Computed properties of MgCuAgI4 (I-4)

This crystal was derived from BeCu2I4 (I-42m; itself a constructed crystal) by replacing Be by Mg, then replacing 50% of the Cu by Ag in an ordered pattern.

Method
HSE06: hybrid DFT (VASP), gave the structure
r2SCAN: meta-GGA DFT (VASP), relaxed for itself
PBEsol+U: plane-wave DFT (Quantum ESPRESSO; U = 6.5 eV on Cu 3d with atomic projectors), at the HSE06 geometry

Computing times, on virtual CPUs of a shared Intel Xeon server
Method | k-points | One run
HSE06 (VASP) | 2×2×2 | not given
r2SCAN (VASP) | 6×6×6 | not given
PBEsol+U (Quantum ESPRESSO) | 6×6×6 | 12 min on 2 CPUs
OFR2 (VASP) | 6×6×6 | not given
r2SCAN+D3(BJ) (VASP) | 6×6×6 | not given
One run is the wall time to compute the 7-atom cell from scratch, at fixed geometry with those k-points, plus any analysis of its bands, orbitals and charges, which differs between methods. Semilocal runs correct the energies, forces and stresses of HSE06 (VASP) for a coarse k-mesh, and a single run's time leaves them out.

Spin-orbit coupling is left out of the properties listed below, though the crystal holds I. The formation energy's elemental references include the I2 molecule. The HSE06 k-mesh is coarse, which can put its gap about 0.1 eV off.

Structure
The crystal is tetragonal (I-4). Its primitive cell in POSCAR format:
MgCuAgI4
1.0
-3.2088 3.2088 6.1732
3.2088 -3.2088 6.1732
3.2088 3.2088 -6.1732
Mg Ag Cu I
1 1 1 4
Direct
0 0 0
0.25 0.75 0.5
0.75 0.25 0.5
0.8581 0.3602 0.9713
0.6398 0.6112 0.4979
0.3888 0.8868 0.0287
0.1132 0.1419 0.5021

Stability
At 0 K, PBEsol in the program VASP finds no imaginary vibration at the zone centre.

Properties
Band gap (eV): HSE06 gives 3.29, r2SCAN gives 2.40, PBEsol+U gives 2.33
Formation energy (eV/atom): HSE06 gives −0.793, r2SCAN gives −0.785
Volume per atom (Å³): HSE06 gives 36.32, r2SCAN gives 35.19
Bulk modulus (GPa): HSE06 gives 14, r2SCAN gives 17

In HSE06 the gap is direct; the valence edge is mainly I p and Cu d; the conduction edge is mainly I s and Ag s. Local-orbital PBEsol+D3(BJ) in the program SIESTA disagrees on the volume per atom, giving 31.49 Å³. The hybrid RS-DDH in the program VASP has no result, as it needs a permittivity, and no sound one was reached.